Relaxed structures: Fm-3m Ag(100) on Pm-3m Ca3PN(100)

10 cells of Ag(100) on 4 of Ca3PN(100), with [021] along [001]; the film is strained by +2.9% and +2.9% in the plane and −4.0% along its normal. The learned potential PET-MAD placed the film on the substrate, for up to three pairs of terminations. DFT then relaxed up to 6 Å on each side of the interface, with the rest of the substrate held and the rest of the film rigid, and the same atoms of each slab alone.

The interface (Ag60Ca60N20P20), relaxed in r2SCAN+rVV10:
160
Lattice="0 9.3948 0 -9.3948 0 0 0 0 48" pbc="T T F"
Ca -1.992 2.349 6.512
Ca -1.992 7.046 6.512
P -0.387 4.691 6.876
P -0.387 9.389 6.876
Ca -7.16 4.694 8.155
Ca -7.16 9.392 8.155
Ca -9.29 2.343 8.632
Ca -9.29 7.04 8.632
N -6.971 2.348 8.802
N -2.506 2.345 8.766
N -6.971 7.045 8.802
N -2.506 7.042 8.766
Ca -2.227 4.695 9.033
Ca -2.227 9.392 9.033
Ca -4.748 2.348 9.364
Ca -4.748 7.046 9.364
Ca -7.264 2.348 11.11
Ca -7.264 7.045 11.11
Ca -2.212 2.346 11.207
Ca -2.212 7.043 11.207
P -4.595 0.002 11.286
P -0.056 0.003 11.314
P -4.595 4.7 11.286
P -0.056 4.7 11.314
Ca -7.046 0 13.512
Ca -2.349 0 13.512
N -7.046 2.349 13.512
Ca -4.697 2.349 13.512
N -2.349 2.349 13.512
Ca 0 2.349 13.512
Ca -7.046 4.697 13.512
Ca -2.349 4.697 13.512
N -7.046 7.046 13.512
Ca -4.697 7.046 13.512
N -2.349 7.046 13.512
Ca 0 7.046 13.512
P -4.697 0 15.861
P 0 0 15.861
Ca -7.046 2.349 15.861
Ca -2.349 2.349 15.861
P -4.697 4.697 15.861
P 0 4.697 15.861
Ca -7.046 7.046 15.861
Ca -2.349 7.046 15.861
Ca -7.046 0 18.209
Ca -2.349 0 18.209
N -7.046 2.349 18.209
Ca -4.697 2.349 18.209
N -2.349 2.349 18.209
Ca 0 2.349 18.209
Ca -7.046 4.697 18.209
Ca -2.349 4.697 18.209
N -7.046 7.046 18.209
Ca -4.697 7.046 18.209
N -2.349 7.046 18.209
Ca 0 7.046 18.209
P -4.697 0 20.558
P 0 0 20.558
Ca -7.046 2.349 20.558
Ca -2.349 2.349 20.558
P -4.697 4.697 20.558
P 0 4.697 20.558
Ca -7.046 7.046 20.558
Ca -2.349 7.046 20.558
Ca -7.046 0 22.907
Ca -2.349 0 22.907
N -7.046 2.349 22.907
Ca -4.697 2.349 22.907
N -2.349 2.349 22.907
Ca 0 2.349 22.907
Ca -7.046 4.697 22.907
Ca -2.349 4.697 22.907
N -7.046 7.046 22.907
Ca -4.697 7.046 22.907
N -2.349 7.046 22.907
Ca 0 7.046 22.907
P -4.763 0.004 25.133
P -4.762 4.696 25.135
P -9.268 0.007 25.179
Ca -6.87 2.346 25.181
P -9.274 4.709 25.183
Ca -6.872 7.058 25.185
Ca -2.588 2.34 25.337
Ca -2.606 7.045 25.351
Ca -0.051 2.355 27.07
Ca -0.057 7.066 27.074
Ca -6.896 0.008 27.307
Ca -6.923 4.71 27.279
N -7.159 2.359 27.565
N -7.165 7.058 27.585
N -2.278 2.35 27.672
N -2.287 7.055 27.696
Ca -4.566 2.37 27.883
Ca -4.58 7.053 27.943
Ca -2.27 0.014 28.49
Ca -2.298 4.704 28.466
P -5.093 0.028 29.625
P -5.146 4.701 29.605
Ca -7.048 2.378 29.782
Ca -7.154 7.037 29.818
Ag -3.492 0.527 31.553
Ag -4.413 3.307 31.63
Ag -2.459 7.133 31.567
Ag -9.284 8.258 31.63
Ag -0.707 1.586 31.674
Ag -1.653 4.322 31.69
Ag -5.113 6.127 31.718
Ag -8.382 5.091 31.81
Ag -6.429 9.232 31.797
Ag -7.448 2.482 32.468
Ag -7.271 7.122 33.518
Ag -2.644 2.426 33.649
Ag -4.474 8.051 33.64
Ag -1.77 9.072 33.646
Ag -3.416 5.268 33.728
Ag -0.725 6.324 33.667
Ag -8.356 0.38 33.815
Ag -5.279 1.501 33.769
Ag -6.218 4.473 33.76
Ag -0.039 3.479 33.887
Ag -7.314 2.469 35.634
Ag -3.549 0.548 35.721
Ag -0.772 1.488 35.711
Ag -4.476 3.405 35.716
Ag -8.226 5.321 35.667
Ag -5.404 6.266 35.701
Ag -2.612 7.18 35.691
Ag -9.22 8.046 35.729
Ag -6.365 9.013 35.669
Ag -1.726 4.377 35.776
Ag -8.257 0.584 37.668
Ag -5.439 1.523 37.668
Ag -2.62 2.463 37.668
Ag -9.197 3.402 37.668
Ag -6.378 4.341 37.668
Ag -3.56 5.281 37.668
Ag -0.741 6.221 37.668
Ag -7.318 7.16 37.668
Ag -4.499 8.1 37.668
Ag -1.681 9.039 37.668
Ag -3.562 0.583 39.636
Ag -0.744 1.522 39.636
Ag -7.32 2.462 39.636
Ag -4.502 3.401 39.636
Ag -1.683 4.341 39.636
Ag -8.26 5.28 39.636
Ag -5.441 6.22 39.636
Ag -2.623 7.159 39.636
Ag -9.199 8.098 39.636
Ag -6.381 9.038 39.636
Ag -8.262 0.585 41.553
Ag -5.444 1.524 41.553
Ag -2.625 2.463 41.553
Ag -9.202 3.403 41.553
Ag -6.383 4.343 41.553
Ag -3.565 5.282 41.553
Ag -0.746 6.221 41.553
Ag -7.323 7.161 41.553
Ag -4.504 8.1 41.553
Ag -1.686 9.04 41.553

The strained slab of Fm-3m Ag(100) alone (Ag60), relaxed in r2SCAN+rVV10:
60
Lattice="0 9.3948 0 -9.3948 0 0 0 0 23.04" pbc="T T F"
Ag -3.568 0.593 6.659
Ag -0.75 1.533 6.659
Ag -7.326 2.472 6.659
Ag -4.508 3.412 6.659
Ag -1.689 4.351 6.659
Ag -8.265 5.291 6.659
Ag -5.447 6.23 6.659
Ag -2.629 7.17 6.659
Ag -9.205 8.109 6.659
Ag -6.386 9.049 6.659
Ag -8.263 0.592 8.577
Ag -5.445 1.531 8.577
Ag -2.626 2.471 8.577
Ag -9.203 3.41 8.577
Ag -6.384 4.35 8.577
Ag -3.566 5.289 8.577
Ag -0.748 6.229 8.577
Ag -7.324 7.168 8.577
Ag -4.505 8.108 8.577
Ag -1.687 9.047 8.577
Ag -3.565 0.591 10.544
Ag -0.746 1.53 10.544
Ag -7.323 2.47 10.544
Ag -4.504 3.409 10.544
Ag -1.686 4.349 10.544
Ag -8.262 5.288 10.544
Ag -5.444 6.228 10.544
Ag -2.625 7.167 10.544
Ag -9.202 8.107 10.544
Ag -6.383 9.046 10.544
Ag -8.261 0.591 12.496
Ag -5.443 1.531 12.496
Ag -2.624 2.47 12.496
Ag -9.2 3.409 12.496
Ag -6.382 4.349 12.496
Ag -3.563 5.288 12.496
Ag -0.745 6.228 12.496
Ag -7.321 7.167 12.496
Ag -4.503 8.107 12.496
Ag -1.685 9.046 12.496
Ag -3.566 0.59 14.464
Ag -0.748 1.53 14.464
Ag -7.324 2.469 14.464
Ag -4.506 3.409 14.464
Ag -1.687 4.348 14.464
Ag -8.264 5.287 14.464
Ag -5.445 6.227 14.464
Ag -2.627 7.167 14.464
Ag -9.203 8.106 14.464
Ag -6.385 9.045 14.464
Ag -8.266 0.592 16.381
Ag -5.447 1.531 16.381
Ag -2.629 2.471 16.381
Ag -9.205 3.41 16.381
Ag -6.387 4.35 16.381
Ag -3.568 5.289 16.381
Ag -0.75 6.229 16.381
Ag -7.326 7.168 16.381
Ag -4.508 8.108 16.381
Ag -1.69 9.047 16.381

The interface (Ag60Ca60N20P20), relaxed in r2SCAN+rVV10:
160
Lattice="0 9.3948 0 -9.3948 0 0 0 0 50.4" pbc="T T F"
Ca -3.041 -0.001 7.641
Ca -3.041 4.697 7.641
N -2.438 2.343 7.735
N -2.438 7.041 7.735
Ca -0.342 2.348 8.104
Ca -0.342 7.045 8.104
P -9.216 0.001 9.911
Ca -6.713 2.347 9.926
Ca -3.012 2.346 9.931
P -9.216 4.698 9.911
Ca -6.713 7.044 9.926
Ca -3.012 7.044 9.931
P -4.734 4.694 10.214
P -4.734 9.392 10.214
Ca -0.01 2.345 12.019
Ca -0.01 7.043 12.019
N -7.024 2.346 12.189
N -2.355 2.347 12.235
Ca -7.08 4.695 12.216
Ca -2.278 4.695 12.196
N -7.024 7.044 12.189
N -2.355 7.044 12.235
Ca -7.08 9.393 12.216
Ca -2.278 9.392 12.196
Ca -4.696 2.343 12.5
Ca -4.696 7.04 12.5
P -4.697 0 14.571
P 0 0 14.571
Ca -7.046 2.349 14.571
Ca -2.349 2.349 14.571
P -4.697 4.697 14.571
P 0 4.697 14.571
Ca -7.046 7.046 14.571
Ca -2.349 7.046 14.571
Ca -7.046 0 16.919
Ca -2.349 0 16.919
N -7.046 2.349 16.919
Ca -4.697 2.349 16.919
N -2.349 2.349 16.919
Ca 0 2.349 16.919
Ca -7.046 4.697 16.919
Ca -2.349 4.697 16.919
N -7.046 7.046 16.919
Ca -4.697 7.046 16.919
N -2.349 7.046 16.919
Ca 0 7.046 16.919
P -4.697 0 19.268
P 0 0 19.268
Ca -7.046 2.349 19.268
Ca -2.349 2.349 19.268
P -4.697 4.697 19.268
P 0 4.697 19.268
Ca -7.046 7.046 19.268
Ca -2.349 7.046 19.268
Ca -7.046 0 21.617
Ca -2.349 0 21.617
N -7.046 2.349 21.617
Ca -4.697 2.349 21.617
N -2.349 2.349 21.617
Ca 0 2.349 21.617
Ca -7.046 4.697 21.617
Ca -2.349 4.697 21.617
N -7.046 7.046 21.617
Ca -4.697 7.046 21.617
N -2.349 7.046 21.617
Ca 0 7.046 21.617
P -4.697 0 23.965
P 0 0 23.965
Ca -7.046 2.349 23.965
Ca -2.349 2.349 23.965
P -4.697 4.697 23.965
P 0 4.697 23.965
Ca -7.046 7.046 23.965
Ca -2.349 7.046 23.965
Ca -0.001 2.033 26.065
Ca -9.392 7.361 26.096
Ca -6.7 0.001 26.327
N -7.059 2.34 26.285
Ca -7.301 4.709 26.287
Ca -2.014 4.707 26.267
N -7.065 7.062 26.316
Ca -2.661 0.002 26.383
N -2.329 2.372 26.415
N -2.327 7.033 26.404
Ca -4.709 2.661 26.511
Ca -4.705 6.759 26.54
P -0.034 0.007 28.258
P -0.012 4.731 28.392
Ca -7.545 2.366 28.556
Ca -7.492 7.077 28.619
P -4.652 9.299 28.567
Ca -1.912 2.363 28.678
Ca -1.933 7.082 28.679
P -5.03 4.693 28.756
Ca -5.008 2.084 30.5
Ca -4.952 7.144 30.556
Ca -7.551 4.65 30.733
Ca -8.136 0.056 30.829
N -7.202 2.233 30.809
N -7.208 7.208 31.059
Ag -9.097 7.158 32.753
Ag -0.879 0.865 32.993
Ag -7.23 1.987 32.963
Ag -2.637 6.446 32.951
Ag -6.332 8.144 32.979
Ag -3.561 9.262 32.952
Ag -1.667 3.663 33.061
Ag -5.402 5.364 33.172
Ag -4.346 2.709 33.26
Ag -8.32 4.527 33.457
Ag -8.263 9.242 34.798
Ag -5.501 0.719 34.901
Ag -1.595 8.291 34.867
Ag -0.816 5.582 35.03
Ag -4.45 7.403 34.966
Ag -2.591 1.68 35.063
Ag -9.219 2.537 35.052
Ag -6.332 3.569 35.133
Ag -3.501 4.608 35.089
Ag -7.298 6.492 35.069
Ag -3.548 9.225 36.945
Ag -0.73 0.736 36.979
Ag -7.317 1.671 36.964
Ag -4.48 2.62 36.982
Ag -1.661 3.605 36.983
Ag -8.272 4.548 36.96
Ag -5.418 5.516 36.988
Ag -2.605 6.481 36.992
Ag -9.18 7.403 36.964
Ag -6.37 8.326 36.96
Ag -5.428 0.786 38.931
Ag -2.61 1.725 38.931
Ag -9.186 2.665 38.931
Ag -6.368 3.604 38.931
Ag -3.549 4.544 38.931
Ag -0.731 5.483 38.931
Ag -7.307 6.423 38.931
Ag -4.489 7.362 38.931
Ag -1.67 8.302 38.931
Ag -8.246 9.241 38.931
Ag -0.733 0.785 40.899
Ag -7.31 1.724 40.899
Ag -4.491 2.664 40.899
Ag -1.673 3.603 40.899
Ag -8.249 4.543 40.899
Ag -5.431 5.482 40.899
Ag -2.612 6.422 40.899
Ag -9.189 7.361 40.899
Ag -6.37 8.301 40.899
Ag -3.552 9.24 40.899
Ag -5.433 0.787 42.816
Ag -2.615 1.726 42.816
Ag -9.191 2.666 42.816
Ag -6.372 3.605 42.816
Ag -3.554 4.545 42.816
Ag -0.736 5.484 42.816
Ag -7.312 6.424 42.816
Ag -4.494 7.363 42.816
Ag -1.675 8.303 42.816
Ag -8.251 9.242 42.816
